Relaxed structures: In0.1875Al0.6875Ga0.125N/In0.0625Al0.625Ga0.3125N on GaN(10−10)

Each layer is strained to the substrate's lattice, and an alloy is one quasirandom cell.

Bulk In0.0625Al0.625Ga0.3125N, strained in its (10-10) plane (10 Al, 5 Ga, 1 In and 16 N atoms), relaxed in r2SCAN+rVV10:
32
Lattice="10.362 0 0 0 6.364 0 0 -3.182 5.4164" pbc="T T T"
N 0.64 1.559 0.886
Al 3.86 1.579 0.907
N 5.759 1.577 0.916
Al 9.07 1.599 0.898
N 0.63 4.807 0.882
Al 3.872 4.785 0.905
N 5.779 4.786 0.878
Al 9.056 4.763 0.891
N 8.412 3.18 1.657
Al 1.275 0 1.802
N 3.214 -0.002 1.797
Ga 6.474 0 1.804
N 8.481 0 1.795
Ga 1.336 3.186 1.775
N 3.301 3.185 1.752
Ga 6.447 3.181 1.778
N 0.655 0.004 3.622
Al 3.858 0.003 3.607
N 5.767 0.036 3.625
Al 9.067 0.006 3.625
N 5.866 3.147 3.642
Ga 3.874 3.179 3.626
In 9.096 3.172 3.63
N 0.867 3.182 3.659
Al 1.331 -1.568 4.52
Ga 6.447 -1.566 4.519
N 3.241 -1.544 4.531
N 3.237 1.544 4.535
Al 1.333 1.571 4.522
Al 6.44 1.565 4.524
N 8.404 -1.461 4.574
N 8.341 1.457 4.576

A superlattice of the two layers (42 Al, 14 Ga, 8 In and 64 N atoms), relaxed in r2SCAN:
128
Lattice="10.362 0 0 0 6.364 0 0 0 21.8792" pbc="T T T"
N 5.943 1.458 0.894
N 0.7 1.588 0.884
In 3.837 1.585 0.916
N 0.659 4.781 0.928
N 5.729 4.92 0.871
Al 9.125 1.593 0.976
Al 3.82 4.791 0.97
Al 9.112 4.754 0.981
Al 1.25 0.011 1.827
Al 1.246 3.176 1.835
In 6.541 3.218 1.832
Al 6.514 6.345 1.832
N 8.665 3.174 1.91
N 3.162 3.307 1.942
N 3.137 6.249 1.947
N 8.451 6.348 1.851
N 5.846 0.009 3.629
N 0.566 0.16 3.581
N 0.627 3.036 3.613
Al 3.904 0.012 3.674
Al 9.046 0.025 3.677
Al 9.115 3.146 3.723
Al 3.862 3.176 3.701
N 5.754 3.177 3.777
N 3.386 4.791 4.487
Al 1.293 1.585 4.583
N 3.232 1.58 4.614
Ga 6.463 1.601 4.621
N 8.455 1.587 4.629
In 1.275 4.796 4.561
Ga 6.523 4.766 4.581
N 8.544 4.766 4.598
N 0.68 1.598 6.418
Al 9.13 1.597 6.424
N 5.713 1.728 6.418
N 6.013 4.661 6.419
Al 3.8 1.607 6.471
Al 9.093 4.749 6.456
In 3.897 4.756 6.515
N 0.64 4.759 6.579
N 8.658 0.011 7.337
N 8.448 3.147 7.342
Al 6.522 3.157 7.348
Al 1.242 0.009 7.38
In 6.537 0.056 7.396
Al 1.246 3.167 7.389
N 3.163 0.136 7.481
N 3.136 3.043 7.497
N 5.827 3.184 9.132
N 0.56 3.301 9.14
N 0.617 6.248 9.147
Al 3.893 3.166 9.229
Al 9.032 3.191 9.167
Al 9.101 6.343 9.168
Al 3.847 0.009 9.253
N 5.733 6.351 9.336
In 1.295 1.603 10.145
Ga 6.463 1.597 10.132
N 8.482 1.565 10.06
Al 1.275 4.768 10.085
N 3.214 4.76 10.101
Ga 6.466 4.757 10.13
N 8.444 4.788 10.056
N 3.421 1.599 10.166
Al 9.027 1.567 11.898
N 0.642 4.813 11.906
Al 3.839 4.788 11.916
N 5.751 4.777 11.945
Al 9.066 4.793 11.858
Al 3.905 1.573 11.967
N 5.804 1.584 11.96
N 0.552 1.557 12.13
N 8.397 3.196 12.602
N 3.208 0 12.837
N 3.292 3.181 12.777
Ga 6.444 3.191 12.821
N 8.461 6.346 12.827
Ga 1.325 3.198 12.853
Al 1.264 6.349 12.89
Ga 6.47 6.353 12.852
Al 3.849 0.002 14.646
In 9.078 3.172 14.608
N 5.76 0.037 14.671
Al 9.061 0 14.663
N 5.864 3.146 14.682
N 0.848 3.192 14.729
Ga 3.867 3.181 14.656
N 0.646 6.352 14.698
N 3.226 1.547 15.567
N 8.343 1.465 15.61
Al 1.317 1.573 15.575
Al 6.437 1.567 15.566
Al 1.319 4.793 15.587
N 3.232 4.818 15.556
Ga 6.443 4.795 15.56
N 8.4 4.89 15.61
N 5.772 1.61 17.335
Al 3.855 4.764 17.339
N 0.625 1.628 17.356
Al 3.86 1.607 17.354
Al 9.053 1.587 17.357
N 0.628 4.741 17.359
N 5.754 4.757 17.37
Al 9.064 4.776 17.36
N 8.412 6.362 18.132
Ga 6.445 0 18.218
N 3.21 3.2 18.227
Ga 1.32 6.363 18.246
N 3.286 6.357 18.179
Al 1.268 3.189 18.268
Ga 6.468 3.186 18.271
N 8.473 3.184 18.281
Al 3.854 3.208 20.027
Ga 3.872 6.344 20.043
N 0.642 3.204 20.085
N 5.771 3.22 20.107
Al 9.068 3.195 20.119
N 0.839 6.345 20.13
N 5.872 6.33 20.073
In 9.072 6.333 20.127
N 3.177 1.64 20.792
Al 1.295 1.616 20.949
Ga 6.494 1.599 20.955
N 3.236 4.726 21.02
Al 1.327 4.751 21.011
Al 6.421 4.771 21.003
N 8.45 1.729 21.097
N 8.332 4.618 21.13
